Relaxed structures: P4/mmm NbRu(111) on Pm-3m KTaO3(110)

5 cells of NbRu(111) on 4 of KTaO3(110), with [11-2] along [001]; the film is strained by +4.8% and −1.0% in the plane and −2.4% along its normal. The learned potential PET-MAD placed the film on the substrate, for up to three pairs of terminations. DFT then relaxed up to 6 Å on each side of the interface, with the rest of the substrate held and the rest of the film rigid, and the same atoms of each slab alone.

The interface (28 K, 35 Nb, 84 O, 35 Ru and 28 Ta atoms), relaxed in r2SCAN+rVV10:
210
Lattice="-7.9641 0 0 -3.982 -11.2629 0 0 0 46.08" pbc="T T F"
O -9.953 -7.288 7.067
O -5.971 -7.288 7.067
O -5.971 -1.657 7.067
O -1.989 -1.657 7.067
K -7.966 -5.712 7.833
K -3.983 -5.712 7.833
K -7.966 -0.08 7.833
K -3.984 -0.08 7.833
O -7.964 -8.682 8.422
O -3.982 -8.682 8.422
O -7.964 -3.05 8.422
O -3.982 -3.05 8.422
Ta -9.963 -8.361 8.502
Ta -5.981 -8.361 8.502
Ta -5.981 -2.729 8.502
Ta -1.999 -2.729 8.502
O -9.954 -10.128 9.617
O -5.972 -10.128 9.617
O -5.972 -4.496 9.617
O -1.99 -4.496 9.617
O -9.959 -7.172 9.904
O -5.976 -7.172 9.904
O -5.976 -1.54 9.904
O -1.994 -1.54 9.904
Ta -9.956 -11.215 11.19
Ta -5.974 -11.215 11.19
K -7.965 -8.445 11.244
K -3.983 -8.445 11.244
O -7.964 -5.64 11.228
Ta -5.974 -5.583 11.19
O -3.982 -5.64 11.228
Ta -1.992 -5.583 11.19
K -7.965 -2.813 11.244
K -3.983 -2.813 11.244
O -7.964 -0.009 11.228
O -3.982 -0.009 11.228
O -9.955 -9.855 12.605
O -5.973 -9.855 12.605
O -9.955 -7.039 12.605
O -5.973 -7.039 12.605
O -5.973 -4.224 12.605
O -1.991 -4.224 12.605
O -5.973 -1.408 12.605
O -1.991 -1.408 12.605
Ta -9.955 -8.447 14.013
O -7.964 -8.447 14.013
Ta -5.973 -8.447 14.013
O -3.982 -8.447 14.013
K -7.964 -5.631 14.013
K -3.982 -5.631 14.013
O -7.964 -2.816 14.013
Ta -5.973 -2.816 14.013
O -3.982 -2.816 14.013
Ta -1.991 -2.816 14.013
K -3.982 0 14.013
K 0 0 14.013
O -9.955 -9.855 15.421
O -5.973 -9.855 15.421
O -9.955 -7.039 15.421
O -5.973 -7.039 15.421
O -5.973 -4.224 15.421
O -1.991 -4.224 15.421
O -5.973 -1.408 15.421
O -1.991 -1.408 15.421
K -7.964 -8.447 16.829
K -3.982 -8.447 16.829
O -7.964 -5.631 16.829
Ta -5.973 -5.631 16.829
O -3.982 -5.631 16.829
Ta -1.991 -5.631 16.829
K -7.964 -2.816 16.829
K -3.982 -2.816 16.829
Ta -5.973 0 16.829
O -3.982 0 16.829
Ta -1.991 0 16.829
O 0 0 16.829
O -9.955 -9.855 18.236
O -5.973 -9.855 18.236
O -9.955 -7.039 18.236
O -5.973 -7.039 18.236
O -5.973 -4.224 18.236
O -1.991 -4.224 18.236
O -5.973 -1.408 18.236
O -1.991 -1.408 18.236
Ta -9.955 -8.447 19.644
O -7.964 -8.447 19.644
Ta -5.973 -8.447 19.644
O -3.982 -8.447 19.644
K -7.964 -5.631 19.644
K -3.982 -5.631 19.644
O -7.964 -2.816 19.644
Ta -5.973 -2.816 19.644
O -3.982 -2.816 19.644
Ta -1.991 -2.816 19.644
K -3.982 0 19.644
K 0 0 19.644
O -9.964 -9.847 21.082
O -5.989 -9.848 21.079
O -9.961 -7.014 21.099
O -5.98 -7.02 21.091
O -5.989 -4.204 21.114
O -1.997 -4.199 21.119
O -5.97 -1.419 21.052
O -2.003 -1.418 21.053
K -7.965 -8.453 22.412
K -3.984 -8.452 22.407
Ta -5.958 -0.04 22.429
Ta -1.989 -0.022 22.418
O -0.015 -0.033 22.431
O -7.982 -5.622 22.53
Ta -5.983 -5.599 22.467
O -3.995 -5.607 22.521
Ta -1.992 -5.59 22.463
K -7.959 -2.823 22.486
K -3.988 -2.816 22.495
O -3.994 -0.022 22.46
O -9.971 -9.957 23.911
O -5.958 -9.954 23.912
O -10.002 -7.031 23.927
O -5.99 -7.048 23.904
O -6.021 -1.433 23.877
O -2.04 -1.428 23.872
O -6.001 -4.266 24.023
O -2.002 -4.25 24.04
O -7.976 -8.559 25.127
Ta -9.95 -8.47 25.129
Ta -5.943 -8.472 25.147
K -7.947 -0.044 25.108
O -3.988 -8.536 25.209
K -4.027 -5.6 25.269
O -7.994 -2.836 25.33
Ta -5.932 -2.769 25.314
O -4.011 -2.812 25.333
Ta -1.92 -2.725 25.28
K -7.988 -11.244 25.392
K -7.989 -5.75 25.445
O -6.021 -1.169 26.611
O -1.889 -1.024 26.584
O -5.999 -7.308 26.727
O -9.806 -7.491 26.796
Ru -10.789 -10.809 27.888
Ru -6.811 -8.908 27.896
Ru -2.906 -2.247 27.898
Ru -2.851 -6.181 28.025
Ru -6.731 -4.232 27.951
Nb -5.494 -11.066 28.184
Nb -9.427 -8.711 28.378
Nb -5.434 -6.381 28.404
Nb -5.498 -2 28.35
Nb -9.396 -4.193 28.568
Ru -8.074 -10.995 29.552
Ru -4.066 -8.736 29.591
Ru -4.136 -4.196 29.623
Ru -8.007 -6.514 29.669
Ru -7.999 -1.924 29.669
Nb -10.687 -10.986 30.286
Nb -6.662 -8.736 30.306
Nb -2.716 -6.493 30.347
Nb -6.684 -4.206 30.349
Nb -2.726 -1.921 30.299
Ru -5.397 -10.97 31.214
Ru -9.342 -8.745 31.239
Ru -9.409 -4.203 31.249
Ru -5.344 -6.479 31.261
Ru -5.347 -1.948 31.261
Nb -7.982 -10.955 32.134
Nb -3.992 -8.752 32.145
Nb -3.986 -4.205 32.148
Nb -7.976 -6.463 32.173
Nb -7.987 -1.963 32.181
Ru -10.591 -10.971 33.009
Ru -6.609 -8.718 33.009
Ru -2.627 -6.465 33.009
Ru -6.609 -4.213 33.009
Ru -2.627 -1.96 33.009
Nb -5.187 -10.971 33.896
Nb -9.169 -8.718 33.896
Nb -5.187 -6.465 33.896
Nb -9.169 -4.213 33.896
Nb -5.187 -1.96 33.896
Ru -7.773 -10.972 34.878
Ru -3.791 -8.719 34.878
Ru -7.773 -6.466 34.878
Ru -3.791 -4.214 34.878
Ru -7.773 -1.961 34.878
Nb -10.435 -10.971 35.688
Nb -6.453 -8.719 35.688
Nb -2.471 -6.466 35.688
Nb -6.453 -4.213 35.688
Nb -2.471 -1.961 35.688
Ru -5.106 -10.974 36.577
Ru -9.088 -8.721 36.577
Ru -5.106 -6.469 36.577
Ru -9.088 -4.216 36.577
Ru -5.106 -1.964 36.577
Nb -7.773 -10.971 37.642
Nb -3.791 -8.718 37.642
Nb -7.773 -6.466 37.642
Nb -3.791 -4.213 37.642
Nb -7.773 -1.961 37.642
Ru -10.423 -10.974 38.242
Ru -6.441 -8.722 38.242
Ru -2.459 -6.469 38.242
Ru -6.441 -4.217 38.242
Ru -2.459 -1.964 38.242
Nb -5.125 -10.971 39.031
Nb -9.107 -8.718 39.031
Nb -5.125 -6.466 39.031
Nb -9.107 -4.213 39.031
Nb -5.125 -1.961 39.031

The strained slab of P4/mmm NbRu(111) alone (35 Nb and 35 Ru atoms), relaxed in r2SCAN+rVV10:
70
Lattice="-7.9641 0 0 -3.982 -11.2629 0 0 0 25.6" pbc="T T F"
Ru -11.065 -10.969 7.324
Ru -7.082 -8.717 7.323
Ru -3.1 -6.464 7.323
Ru -7.082 -4.211 7.324
Ru -3.102 -1.958 7.324
Nb -5.724 -10.961 7.813
Nb -9.706 -8.708 7.813
Nb -5.724 -6.456 7.813
Nb -1.742 -4.203 7.813
Nb -5.724 -1.951 7.813
Ru -8.444 -10.961 8.776
Ru -4.462 -8.709 8.776
Ru -8.444 -6.456 8.776
Ru -4.462 -4.203 8.776
Ru -8.444 -1.951 8.776
Nb -11.05 -10.954 9.645
Nb -7.069 -8.702 9.645
Nb -3.087 -6.449 9.645
Nb -7.069 -4.196 9.645
Nb -3.087 -1.944 9.646
Ru -5.781 -10.95 10.438
Ru -9.765 -8.697 10.437
Ru -5.783 -6.445 10.436
Ru -1.8 -4.192 10.437
Ru -5.782 -1.94 10.437
Nb -8.256 -10.95 11.45
Nb -4.274 -8.697 11.45
Nb -8.256 -6.445 11.45
Nb -4.274 -4.193 11.45
Nb -8.256 -1.94 11.45
Ru -10.738 -10.945 12.31
Ru -6.756 -8.693 12.31
Ru -2.774 -6.44 12.31
Ru -6.756 -4.187 12.31
Ru -2.774 -1.935 12.31
Nb -5.334 -10.945 13.196
Nb -9.316 -8.693 13.196
Nb -5.334 -6.44 13.196
Nb -9.316 -4.187 13.196
Nb -5.334 -1.935 13.196
Ru -7.92 -10.946 14.178
Ru -3.938 -8.694 14.178
Ru -7.92 -6.441 14.178
Ru -3.938 -4.188 14.178
Ru -7.92 -1.936 14.178
Nb -10.582 -10.946 14.989
Nb -6.6 -8.693 14.989
Nb -2.618 -6.441 14.989
Nb -6.599 -4.188 14.989
Nb -2.618 -1.935 14.989
Ru -5.253 -10.948 15.877
Ru -9.235 -8.696 15.877
Ru -5.253 -6.443 15.877
Ru -9.235 -4.191 15.877
Ru -5.253 -1.938 15.877
Nb -7.92 -10.945 16.943
Nb -3.938 -8.693 16.943
Nb -7.92 -6.44 16.943
Nb -3.938 -4.188 16.943
Nb -7.92 -1.935 16.943
Ru -10.57 -10.949 17.543
Ru -6.588 -8.696 17.543
Ru -2.606 -6.444 17.543
Ru -6.588 -4.191 17.543
Ru -2.606 -1.939 17.543
Nb -5.271 -10.945 18.332
Nb -9.253 -8.693 18.332
Nb -5.271 -6.44 18.332
Nb -9.253 -4.188 18.332
Nb -5.271 -1.935 18.332

The interface (28 K, 35 Nb, 84 O, 35 Ru and 28 Ta atoms), relaxed in r2SCAN+rVV10:
210
Lattice="-7.9641 0 0 -3.982 -11.2629 0 0 0 46.08" pbc="T T F"
O -9.953 -7.288 6.595
O -5.971 -7.288 6.595
O -5.971 -1.657 6.595
O -1.989 -1.657 6.595
K -7.966 -5.712 7.361
K -3.983 -5.712 7.361
K -7.966 -0.08 7.361
K -3.984 -0.08 7.361
O -7.964 -8.682 7.95
O -3.982 -8.682 7.95
Ta -9.963 -8.361 8.03
Ta -5.981 -8.361 8.03
O -7.964 -3.05 7.95
O -3.982 -3.05 7.95
Ta -5.981 -2.729 8.03
Ta -1.999 -2.729 8.03
O -9.954 -10.128 9.145
O -5.972 -10.128 9.145
O -5.972 -4.496 9.145
O -1.99 -4.496 9.145
O -9.959 -7.172 9.433
O -5.976 -7.172 9.433
O -5.976 -1.54 9.433
O -1.994 -1.54 9.433
Ta -9.956 -11.215 10.719
Ta -5.974 -11.215 10.719
Ta -5.974 -5.583 10.719
Ta -1.992 -5.583 10.719
K -7.965 -8.445 10.772
K -3.983 -8.445 10.772
O -7.964 -5.64 10.756
O -3.982 -5.64 10.756
K -7.965 -2.813 10.772
K -3.983 -2.813 10.772
O -7.964 -0.009 10.756
O -3.982 -0.009 10.756
O -9.955 -9.855 12.133
O -5.973 -9.855 12.133
O -9.955 -7.039 12.133
O -5.973 -7.039 12.133
O -5.973 -4.224 12.133
O -1.991 -4.224 12.133
O -5.973 -1.408 12.133
O -1.991 -1.408 12.133
Ta -9.955 -8.447 13.541
O -7.964 -8.447 13.541
Ta -5.973 -8.447 13.541
O -3.982 -8.447 13.541
K -7.964 -5.631 13.541
K -3.982 -5.631 13.541
O -7.964 -2.816 13.541
Ta -5.973 -2.816 13.541
O -3.982 -2.816 13.541
Ta -1.991 -2.816 13.541
K -3.982 0 13.541
K 0 0 13.541
O -9.955 -9.855 14.949
O -5.973 -9.855 14.949
O -9.955 -7.039 14.949
O -5.973 -7.039 14.949
O -5.973 -4.224 14.949
O -1.991 -4.224 14.949
O -5.973 -1.408 14.949
O -1.991 -1.408 14.949
K -7.964 -8.447 16.357
K -3.982 -8.447 16.357
O -7.964 -5.631 16.357
Ta -5.973 -5.631 16.357
O -3.982 -5.631 16.357
Ta -1.991 -5.631 16.357
K -7.964 -2.816 16.357
K -3.982 -2.816 16.357
Ta -5.973 0 16.357
O -3.982 0 16.357
Ta -1.991 0 16.357
O 0 0 16.357
O -9.955 -9.855 17.765
O -5.973 -9.855 17.765
O -9.955 -7.039 17.765
O -5.973 -7.039 17.765
O -5.973 -4.224 17.765
O -1.991 -4.224 17.765
O -5.973 -1.408 17.765
O -1.991 -1.408 17.765
Ta -9.955 -8.447 19.173
O -7.964 -8.447 19.173
Ta -5.973 -8.447 19.173
O -3.982 -8.447 19.173
K -7.964 -5.631 19.173
K -3.982 -5.631 19.173
O -7.964 -2.816 19.173
Ta -5.973 -2.816 19.173
O -3.982 -2.816 19.173
Ta -1.991 -2.816 19.173
K -3.982 0 19.173
K 0 0 19.173
O -5.972 -9.88 20.596
O -9.952 -7.014 20.59
O -5.973 -1.388 20.602
O -1.988 -1.429 20.608
O -9.959 -9.82 20.671
O -5.974 -7.063 20.657
O -5.973 -4.221 20.656
O -1.991 -4.197 20.66
K -7.94 -8.451 21.947
K -4.008 -8.449 21.948
Ta -1.995 -5.627 21.944
Ta -1.995 -0.02 21.909
Ta -9.957 -11.253 21.985
O -3.97 -5.646 22.049
K -7.924 -2.831 21.96
K -4.028 -2.832 21.964
O -3.976 -0.016 22.019
O -0.006 -0.018 22.034
O -7.974 -5.642 22.062
Ta -5.972 -5.623 22.055
O -9.949 -7.155 23.334
O -5.97 -9.914 23.416
O -5.973 -1.507 23.371
O -2.004 -1.419 23.442
O -9.945 -10.064 23.624
O -5.961 -7.015 23.562
O -2.003 -4.434 23.608
O -5.969 -4.31 23.554
Ta -9.959 -8.42 24.649
Ta -2.004 -2.818 24.637
Ta -5.978 -8.595 24.687
O -7.954 -8.513 24.791
O -3.97 -8.513 24.791
O -7.962 -2.909 24.773
O -4 -2.918 24.806
Ta -5.985 -2.718 24.752
K -7.99 -5.69 25.046
K -3.966 -5.689 25.176
K -0.112 -0.055 25.269
K -3.865 -0.058 25.381
O -9.944 -7.316 26.212
O -5.998 -1.428 26.22
O -5.954 -9.643 26.3
O -1.994 -2.062 26.368
Nb -9.843 -7.414 28.144
Nb -5.932 -9.541 28.244
Nb -1.915 -2.695 28.206
Nb -5.98 -0.969 28.151
Nb -6.156 -5.109 28.453
Ru -8.792 -5.087 28.881
Ru -8.614 -9.689 29.091
Ru -4.466 -7.421 29.145
Ru -4.481 -2.841 29.191
Ru -0.613 -0.549 29.169
Nb -11.16 -9.679 29.712
Nb -7.217 -7.335 29.67
Nb -3.227 -5.13 29.667
Nb -7.226 -2.917 29.712
Nb -3.27 -0.566 29.768
Ru -9.859 -7.39 30.84
Ru -1.92 -2.882 30.849
Ru -5.873 -9.62 30.865
Ru -5.629 -5.14 30.912
Ru -5.893 -0.626 30.852
Nb -8.367 -5.134 31.388
Nb -8.492 -9.603 31.617
Nb -4.519 -7.402 31.657
Nb -4.537 -2.868 31.698
Nb -0.541 -0.641 31.656
Ru -11.144 -9.635 32.497
Ru -7.187 -7.374 32.519
Ru -3.066 -5.138 32.529
Ru -7.251 -2.86 32.52
Ru -3.187 -0.619 32.514
Nb -5.792 -9.632 33.455
Nb -9.774 -7.38 33.455
Nb -5.792 -5.127 33.455
Nb -1.81 -2.875 33.455
Nb -5.792 -0.622 33.455
Ru -8.351 -9.632 34.341
Ru -4.369 -7.38 34.341
Ru -8.351 -5.127 34.341
Ru -4.369 -2.875 34.341
Ru -0.387 -0.622 34.341
Nb -10.994 -9.633 35.188
Nb -7.012 -7.381 35.188
Nb -3.03 -5.128 35.188
Nb -7.012 -2.875 35.188
Nb -3.03 -0.623 35.188
Ru -5.659 -9.634 36.178
Ru -9.641 -7.381 36.178
Ru -5.659 -5.129 36.178
Ru -1.677 -2.876 36.178
Ru -5.659 -0.623 36.178
Nb -8.321 -9.635 37.051
Nb -4.339 -7.382 37.051
Nb -8.321 -5.13 37.051
Nb -4.339 -2.877 37.051
Nb -0.357 -0.624 37.051
Ru -10.958 -9.637 37.805
Ru -6.976 -7.385 37.805
Ru -2.994 -5.132 37.805
Ru -6.976 -2.879 37.805
Ru -2.994 -0.627 37.805
Nb -5.676 -9.637 38.857
Nb -9.658 -7.385 38.857
Nb -5.676 -5.132 38.857
Nb -1.694 -2.88 38.857
Nb -5.676 -0.627 38.857
Ru -8.301 -9.637 39.397
Ru -4.319 -7.385 39.397
Ru -8.301 -5.132 39.397
Ru -4.319 -2.879 39.397
Ru -0.337 -0.627 39.397

The strained slab of P4/mmm NbRu(111) alone (35 Nb and 35 Ru atoms), relaxed in r2SCAN+rVV10:
70
Lattice="-7.9641 0 0 -3.982 -11.2629 0 0 0 25.6" pbc="T T F"
Nb -5.862 -9.526 7.23
Nb -9.844 -7.274 7.23
Nb -5.862 -5.021 7.23
Nb -1.88 -2.768 7.23
Nb -5.862 -0.516 7.23
Ru -8.544 -9.524 8.042
Ru -4.562 -7.271 8.042
Ru -8.544 -5.019 8.042
Ru -4.562 -2.766 8.042
Ru -0.58 -0.513 8.042
Nb -11.192 -9.525 8.569
Nb -7.21 -7.272 8.569
Nb -3.228 -5.019 8.569
Nb -7.21 -2.767 8.569
Nb -3.228 -0.514 8.569
Ru -5.918 -9.521 9.696
Ru -9.9 -7.268 9.696
Ru -5.918 -5.015 9.696
Ru -1.936 -2.763 9.696
Ru -5.918 -0.51 9.697
Nb -8.553 -9.521 10.609
Nb -4.571 -7.269 10.609
Nb -8.553 -5.016 10.609
Nb -4.571 -2.764 10.609
Nb -0.589 -0.511 10.609
Ru -11.226 -9.519 11.35
Ru -7.244 -7.267 11.35
Ru -3.262 -5.014 11.35
Ru -7.244 -2.761 11.35
Ru -3.262 -0.509 11.35
Nb -5.722 -9.523 12.396
Nb -9.704 -7.27 12.396
Nb -5.722 -5.017 12.396
Nb -1.74 -2.765 12.396
Nb -5.722 -0.512 12.396
Ru -8.282 -9.523 13.282
Ru -4.3 -7.27 13.282
Ru -8.282 -5.017 13.282
Ru -4.3 -2.765 13.282
Ru -0.318 -0.512 13.282
Nb -10.925 -9.523 14.13
Nb -6.943 -7.271 14.13
Nb -2.961 -5.018 14.13
Nb -6.943 -2.766 14.13
Nb -2.961 -0.513 14.13
Ru -5.59 -9.524 15.12
Ru -9.572 -7.271 15.12
Ru -5.59 -5.019 15.12
Ru -1.608 -2.766 15.12
Ru -5.59 -0.513 15.12
Nb -8.252 -9.525 15.993
Nb -4.27 -7.272 15.993
Nb -8.252 -5.02 15.993
Nb -4.27 -2.767 15.993
Nb -0.288 -0.515 15.993
Ru -10.888 -9.527 16.746
Ru -6.906 -7.275 16.746
Ru -2.924 -5.022 16.746
Ru -6.906 -2.77 16.746
Ru -2.924 -0.517 16.746
Nb -5.606 -9.527 17.799
Nb -9.588 -7.275 17.799
Nb -5.606 -5.022 17.799
Nb -1.624 -2.77 17.799
Nb -5.606 -0.517 17.799
Ru -8.232 -9.527 18.339
Ru -4.249 -7.275 18.339
Ru -8.232 -5.022 18.339
Ru -4.249 -2.77 18.339
Ru -0.267 -0.517 18.339
